Relaxed structures from a DFT study of these cases:
- solid Ti(C11H13N3)(NMe2)2 (C11H13N3 has SMILES CN(Cc1ccc[n-]1)Cc1ccc[n-]1); molecular crystal, 4 formula units per primitive cell
- gaseous Ti(C11H13N3)(NMe2)2 (C11H13N3 has SMILES CN(Cc1ccc[n-]1)Cc1ccc[n-]1); 4 formula units per primitive cell

They can include metastable forms, forms that only their symmetry keeps from distorting, and reference structures, such as a clean host or a free molecule. Many lattices were held, and may come from another functional.

The crystal (TiC15H25N5), relaxed in rev-vdW-DF2 with the lattice free:
{"group": "P2_12_12_1", "cell": {"a": 9.758, "b": 11.54, "c": 15.039}, "sites": [["C", "4a", 0.0086, 0.0254, 0.2721], ["C", "4a", 0.0248, 0.5412, 0.3872], ["C", "4a", 0.0286, 0.3492, 0.3167], ["C", "4a", 0.0364, 0.9678, 0.5926], ["C", "4a", 0.0835, 0.7606, 0.4187], ["C", "4a", 0.1022, 0.9806, 0.7455], ["C", "4a", 0.1067, 0.65, 0.3867], ["C", "4a", 0.1379, 0.7291, 0.9045], ["C", "4a", 0.1421, 0.2952, 0.3687], ["C", "4a", 0.1479, 0.2013, 0.4258], ["C", "4a", 0.1842, 0.6183, 0.6154], ["C", "4a", 0.2022, 0.2497, 0.8617], ["C", "4a", 0.2032, 0.4076, 0.6134], ["C", "4a", 0.2065, 0.825, 0.4028], ["C", "4a", 0.211, 0.8144, 0.9485], ["H", "4a", 0.0099, 0.2904, 0.0488], ["H", "4a", 0.0195, 0.4768, 0.1679], ["H", "4a", 0.0212, 0.312, 0.249], ["H", "4a", 0.0245, 0.6159, 0.2206], ["H", "4a", 0.0285, 0.7111, 0.905], ["H", "4a", 0.0491, 0.4732, 0.9552], ["H", "4a", 0.0517, 0.4856, 0.4446], ["H", "4a", 0.061, 0.1498, 0.448], ["H", "4a", 0.0665, 0.9917, 0.8142], ["H", "4a", 0.0726, 0.8361, 0.1513], ["H", "4a", 0.0844, 0.6205, 0.5802], ["H", "4a", 0.0853, 0.8817, 0.5848], ["H", "4a", 0.087, 0.0584, 0.1096], ["H", "4a", 0.0987, 0.234, 0.8376], ["H", "4a", 0.1074, 0.3968, 0.5746], ["H", "4a", 0.1138, 0.0339, 0.5739], ["H", "4a", 0.1211, 0.0238, 0.2645], ["H", "4a", 0.1566, 0.8962, 0.7415], ["H", "4a", 0.1684, 0.8806, 0.9922], ["H", "4a", 0.1779, 0.0499, 0.731], ["H", "4a", 0.1899, 0.6949, 0.6591], ["H", "4a", 0.2104, 0.592, 0.0654], ["H", "4a", 0.2146, 0.3305, 0.6563], ["H", "4a", 0.2247, 0.9159, 0.4183], ["H", "4a", 0.235, 0.3733, 0.0638], ["N", "4a", 0.0112, 0.4853, 0.8169], ["N", "4a", 0.0604, 0.4743, 0.3058], ["N", "4a", 0.1999, 0.5126, 0.6666], ["N", "4a", 0.2266, 0.6609, 0.8553], ["N", "4a", 0.2375, 0.6426, 0.3512], ["Ti", "4a", 0.2018, 0.5071, 0.7917]]}

A free molecule (15 C, 25 H, 5 N and 1 Ti atoms), relaxed in rev-vdW-DF2:
46
pbc="F F F"
H -4.541 1.03 2.315
H 3.002 -4.209 -0.056
H -2.439 2.119 3.683
H 3.055 -2.896 2.342
H -3.487 -0.068 0.062
H 1.278 -2.82 -1.641
H -2.997 -2.293 -1.035
H -1.617 -2.412 0.094
H -1.534 -3.213 -1.498
H -2.79 -0.837 -3.034
H -1.375 -1.794 -3.543
H -1.227 -0.019 -3.341
H 0.561 3.41 -1.62
H -1.028 2.714 -1.172
H -0.501 2.727 -2.881
H 2.412 1.786 -2.293
H 1.344 1.121 -3.562
H 2.019 0.043 -2.302
H 2.868 1.675 1.994
H 2.196 2.191 0.408
H 2.932 0.566 0.588
H 0.449 1.909 3.176
H 0.334 2.742 1.608
H 0.208 -0.668 2.721
H 1.918 -0.285 3.074
C -3.496 1.03 2.011
C 2.446 -3.312 0.207
C -2.397 1.591 2.732
C 2.478 -2.625 1.46
C -2.982 0.47 0.859
C 1.577 -2.619 -0.614
C -1.266 1.35 1.978
C 1.624 -1.545 1.337
N -1.61 0.66 0.818
N 1.07 -1.525 0.065
N -1.31 -1.103 -1.539
N 0.45 1.29 -1.646
C -1.891 -2.308 -0.966
C -1.689 -0.926 -2.927
C -0.158 2.594 -1.836
C 1.608 1.048 -2.487
C 2.329 1.338 1.087
C 0.154 1.775 2.116
C 1.189 -0.456 2.257
N 1.014 0.775 1.436
Ti -0.184 -0.019 -0.436
